Relaxed surfaces of Zr8O4C5 (Immm)

Miller indices refer to the conventional cell with roughly a = 10.0 Å, b = 3.3 Å, c = 14.1 Å. A slab's termination, or an adsorbate's site, needn't be the most stable one. Unless it was free, the lattice is the bulk crystal's, which may come from another functional.

A (001) slab (10 C, 8 O and 16 Zr atoms), relaxed in r2SCAN with the first 11 atoms held:
34
Lattice="3.2897 0 0 0 9.8765 0 0 0 26.5231" pbc="T T F"
Zr 0 0 12.118
C 1.645 1.701 12.055
Zr 0 3.247 12.137
O 1.645 4.938 12.082
Zr 0 6.629 12.137
C 1.645 8.175 12.055
C 0 0 14.386
Zr 1.645 1.605 14.386
O 0 3.112 14.386
O 0 6.765 14.386
Zr 1.645 8.272 14.386
C 1.645 4.938 7.451
O 1.645 1.96 7.623
Zr 0 3.325 7.565
Zr 0 6.552 7.565
O 1.645 7.917 7.623
Zr 1.645 1.682 9.725
Zr 1.645 8.194 9.725
O 0 0 9.805
C 0 3.255 9.785
Zr 1.645 4.938 9.805
C 0 6.622 9.785
Zr 0 3.257 16.61
Zr 0 6.62 16.61
Zr 0 0 16.657
C 1.645 1.707 16.708
O 1.645 4.938 16.728
C 1.645 8.17 16.708
Zr 1.645 1.747 18.893
Zr 1.645 4.938 18.905
Zr 1.645 8.13 18.893
O 0 0 19.047
C 0 3.271 18.976
C 0 6.606 18.976

A (310) slab (25 C, 20 O and 40 Zr atoms), relaxed in r2SCAN:
85
Lattice="9.8055 0 0 0.1352 9.8045 0 0 0 24.5629" pbc="T T F"
O 8.101 7.99 7.368
C 4.97 1.531 7.578
C 1.599 4.949 7.578
C 4.96 4.892 7.558
Zr 3.32 0.021 7.733
O 1.761 1.737 7.699
Zr 6.558 3.243 7.742
Zr 0.066 3.319 7.733
Zr 3.345 3.299 7.683
C 8.27 4.923 7.677
Zr 3.333 6.512 7.742
Zr 6.575 6.485 7.661
C 5.037 8.201 7.677
O 8.102 1.639 7.773
Zr 9.792 6.578 7.771
O 1.751 8.078 7.773
Zr 6.713 9.7 7.771
O 6.545 6.455 9.751
C 3.308 3.263 9.907
C 9.802 3.275 9.903
Zr 4.935 4.868 9.945
O 9.874 6.563 9.866
C 3.41 9.756 9.903
O 6.699 9.783 9.866
Zr 8.264 1.623 9.999
Zr 1.679 1.656 9.968
Zr 4.914 1.665 9.975
C 6.614 3.261 9.96
Zr 1.733 4.89 9.975
Zr 8.163 4.901 9.977
C 3.351 6.568 9.96
Zr 5.013 8.095 9.977
Zr 1.737 8.241 9.999
O 0.092 0.091 10.082
Zr 3.293 3.248 12.235
Zr 6.527 3.292 12.22
O 4.893 4.826 12.178
Zr 3.381 6.481 12.22
Zr 0.025 0.025 12.328
Zr 3.249 0.025 12.281
C 1.659 1.637 12.281
C 4.972 1.634 12.308
C 8.152 1.639 12.255
Zr 0.07 3.248 12.281
C 1.702 4.949 12.308
O 8.224 4.922 12.281
Zr 9.878 6.597 12.343
C 1.751 8.128 12.255
O 5.035 8.156 12.281
Zr 6.732 9.786 12.343
O 8.366 8.252 12.385
O 3.226 3.182 14.481
C 6.51 0.013 14.602
Zr 1.639 1.617 14.595
Zr 4.86 1.65 14.564
Zr 8.21 1.608 14.588
Zr 1.717 4.837 14.564
Zr 8.246 4.983 14.586
C 0.102 6.509 14.602
Zr 1.721 8.188 14.588
Zr 5.096 8.177 14.586
Zr 8.324 8.21 14.618
C 0.01 0.01 14.656
O 6.56 3.295 14.697
C 9.849 3.322 14.66
O 3.385 6.514 14.697
C 3.457 9.803 14.66
O 6.714 6.622 14.811
Zr 6.566 0.03 16.821
O 5.022 1.634 16.79
Zr 9.804 3.253 16.83
Zr 6.547 3.377 16.792
O 1.703 4.999 16.79
Zr 3.467 6.499 16.792
Zr 0.121 6.565 16.821
Zr 3.387 9.758 16.83
O 1.558 1.536 16.864
C 8.223 4.876 16.886
Zr 6.684 6.592 16.902
C 4.989 8.155 16.886
Zr 9.914 9.778 16.88
C 8.154 1.743 16.985
C 1.855 8.129 16.985
C 8.299 8.186 17.005
O 5.158 5.088 17.195

A (105) slab (20 C, 16 O and 32 Zr atoms), relaxed in r2SCAN with the first 31 atoms held:
68
Lattice="3.2897 0 0 1.6448 25.6334 0 0 0 28.2088" pbc="T T F"
O 3.29 17.879 11.825
O 3.29 0.619 11.881
C 1.645 9.098 11.854
Zr 3.29 7.631 12.349
Zr 3.29 24.608 12.282
O 1.645 5.988 12.75
O 3.29 14.361 12.806
C 1.645 23.141 12.777
Zr 1.645 12.909 13.211
Zr 3.29 21.486 13.173
Zr 3.29 4.374 13.257
C 1.645 2.862 13.593
C 3.29 11.363 13.642
C 1.645 19.864 13.691
Zr 3.29 18.353 14.027
Zr 3.29 1.241 14.111
Zr 1.645 9.817 14.073
O 3.29 8.366 14.478
O 1.645 16.739 14.534
C 3.29 25.218 14.507
Zr 3.29 15.095 14.935
Zr 1.645 23.751 15.002
C 1.645 13.628 15.43
O 3.29 22.108 15.403
O 3.29 4.847 15.459
Zr 3.29 11.972 15.826
Zr 1.645 3.396 15.864
Zr 1.645 20.493 15.91
C 3.29 18.982 16.246
C 3.29 1.85 16.295
C 1.645 10.35 16.344
O 1.645 7.627 7.677
Zr 3.29 6.303 7.998
C 1.645 4.728 8.332
Zr 3.29 3.192 8.85
O 1.645 1.902 9.265
O 3.29 9.875 9.422
Zr 1.645 8.584 9.563
C 3.29 6.959 10.107
O 3.29 23.744 10.329
Zr 1.645 5.348 10.572
Zr 1.645 22.419 10.636
Zr 3.29 13.949 10.787
C 1.645 12.546 10.928
C 3.29 3.74 10.994
C 3.29 20.821 10.96
Zr 1.645 2.196 11.377
Zr 3.29 10.776 11.365
Zr 1.645 19.262 11.509
Zr 3.29 8.848 16.647
Zr 1.645 17.353 16.637
Zr 1.645 0.34 16.675
O 1.645 7.267 17.234
C 3.29 15.767 17.179
O 1.645 24.432 17.173
Zr 3.29 5.596 17.536
Zr 1.645 14.274 17.515
C 1.645 4.122 18.076
O 3.29 12.628 18.144
Zr 1.645 10.939 18.437
Zr 3.29 2.449 18.59
C 3.29 9.487 18.93
C 1.645 0.709 18.995
Zr 1.645 24.938 19.145
Zr 1.645 7.858 19.311
C 3.29 6.337 19.733
Zr 1.645 4.727 20.16
O 3.29 3.478 20.536

A (001) slab (10 C, 8 O and 16 Zr atoms), relaxed in r2SCAN with the first 17 atoms held:
34
Lattice="3.2897 0 0 0 9.8765 0 0 0 26.5231" pbc="T T F"
C 1.645 4.938 6.201
Zr 0 3.325 6.315
Zr 0 6.552 6.315
O 1.645 1.96 6.373
O 1.645 7.917 6.373
Zr 1.645 1.682 8.475
C 0 3.255 8.535
C 0 6.622 8.535
Zr 1.645 8.194 8.475
O 0 0 8.555
Zr 1.645 4.938 8.555
C 1.645 1.701 10.805
O 1.645 4.938 10.832
C 1.645 8.175 10.805
Zr 0 0 10.868
Zr 0 3.247 10.887
Zr 0 6.629 10.887
C 0 0 13.133
Zr 1.645 1.608 13.145
O 0 3.127 13.122
O 0 6.749 13.122
Zr 1.645 8.269 13.145
Zr 0 0 15.405
Zr 0 3.259 15.356
Zr 0 6.617 15.356
C 1.645 1.709 15.458
O 1.645 4.938 15.475
C 1.645 8.167 15.458
Zr 1.645 1.747 17.641
Zr 1.645 8.13 17.641
C 0 3.271 17.723
Zr 1.645 4.938 17.651
C 0 6.605 17.723
O 0 0 17.794

A (001) slab with H added as an adsorbate (20 C, 1 H, 16 O and 32 Zr atoms), relaxed in r2SCAN with the first 34 atoms held:
69
Lattice="6.5794 0 0 0 9.8765 0 0 0 26.5231" pbc="T T F"
O 0 0 6.226
O 3.29 0 6.226
C 0 3.271 6.297
C 3.29 3.271 6.297
C 0 6.606 6.297
C 3.29 6.606 6.297
Zr 1.645 1.747 6.38
Zr 4.935 1.747 6.38
Zr 1.645 4.938 6.368
Zr 4.935 4.938 6.368
Zr 1.645 8.13 6.38
Zr 4.935 8.13 6.38
O 1.645 4.938 8.545
O 4.935 4.938 8.545
Zr 0 0 8.616
Zr 3.29 0 8.616
C 1.645 1.707 8.565
C 4.935 1.707 8.565
C 1.645 8.17 8.565
C 4.935 8.17 8.565
Zr 0 3.257 8.663
Zr 3.29 3.257 8.663
Zr 0 6.62 8.663
Zr 3.29 6.62 8.663
C 0 0 10.887
C 3.29 0 10.887
Zr 1.645 1.605 10.887
Zr 4.935 1.605 10.887
O 0 3.112 10.887
O 3.29 3.112 10.887
O 0 6.765 10.887
O 3.29 6.765 10.887
Zr 1.645 8.272 10.887
Zr 4.935 8.272 10.887
Zr 0 -0.001 13.142
Zr 3.289 -0.001 13.142
Zr 0.003 3.254 13.149
Zr 3.287 3.254 13.148
C 1.645 1.707 13.211
C 4.935 1.707 13.203
O 1.645 4.932 13.174
O 4.935 4.94 13.169
Zr 0.002 6.625 13.156
Zr 3.288 6.625 13.157
C 1.645 8.171 13.207
C 4.935 8.173 13.202
O 0.004 0.004 15.461
O 3.286 0.004 15.461
Zr 1.645 1.684 15.544
Zr 4.935 1.679 15.502
C 0 3.253 15.487
C 3.291 3.252 15.487
Zr 1.645 4.933 15.485
Zr 4.935 4.944 15.468
C 3.29 6.629 15.493
C 6.579 6.629 15.493
Zr 1.645 8.193 15.539
Zr 4.934 8.192 15.521
O 4.936 1.954 17.647
O 1.644 7.936 17.647
O 1.646 1.975 17.67
Zr 3.331 3.297 17.682
Zr 6.539 3.296 17.682
Zr 3.316 6.601 17.695
Zr 6.553 6.601 17.695
O 4.934 7.941 17.678
C 4.935 4.941 17.844
C 1.645 4.976 17.907
H 1.64 4.4 18.881

A (001) slab with H added as an adsorbate (20 C, 1 H, 16 O and 32 Zr atoms), relaxed in r2SCAN with the first 34 atoms held:
69
Lattice="6.5794 0 0 0 9.8765 0 0 0 26.5231" pbc="T T F"
C 1.645 4.938 6.201
C 4.935 4.938 6.201
Zr 0 3.325 6.315
Zr 3.29 3.325 6.315
Zr 0 6.552 6.315
Zr 3.29 6.552 6.315
O 1.645 1.96 6.373
O 4.935 1.96 6.373
O 1.645 7.917 6.373
O 4.935 7.917 6.373
Zr 1.645 1.682 8.475
Zr 4.935 1.682 8.475
C 0 3.255 8.535
C 3.29 3.255 8.535
C 0 6.622 8.535
C 3.29 6.622 8.535
Zr 1.645 8.194 8.475
Zr 4.935 8.194 8.475
O 0 0 8.555
O 3.29 0 8.555
Zr 1.645 4.938 8.555
Zr 4.935 4.938 8.555
C 1.645 1.701 10.805
C 4.935 1.701 10.805
O 1.645 4.938 10.832
O 4.935 4.938 10.832
C 1.645 8.175 10.805
C 4.935 8.175 10.805
Zr 0 0 10.868
Zr 3.29 0 10.868
Zr 0 3.247 10.887
Zr 3.29 3.247 10.887
Zr 0 6.629 10.887
Zr 3.29 6.629 10.887
C 3.296 0 13.126
C 6.573 0 13.126
Zr 1.645 1.606 13.136
Zr 4.935 1.614 13.134
O 0.001 3.129 13.132
O 3.288 3.129 13.132
O 0.001 6.748 13.132
O 3.288 6.748 13.132
Zr 1.645 8.271 13.137
Zr 4.935 8.263 13.134
Zr 0.009 0 15.402
Zr 3.281 0 15.402
C 4.935 1.722 15.446
Zr 0.02 3.258 15.372
Zr 3.269 3.258 15.372
Zr 0.02 6.619 15.372
Zr 3.27 6.619 15.372
C 4.935 8.155 15.446
C 1.645 1.702 15.492
O 1.645 4.938 15.5
O 4.935 4.941 15.509
C 1.645 8.175 15.492
O 3.485 0.001 17.609
O 6.384 0.001 17.609
Zr 4.935 1.731 17.623
Zr 4.935 8.147 17.623
C 0.012 3.266 17.74
C 3.278 3.266 17.74
Zr 1.645 4.938 17.692
Zr 4.935 4.939 17.666
C 0.012 6.611 17.74
C 3.277 6.611 17.74
Zr 1.645 1.688 17.752
Zr 1.645 8.188 17.751
H 1.645 0.002 19.185
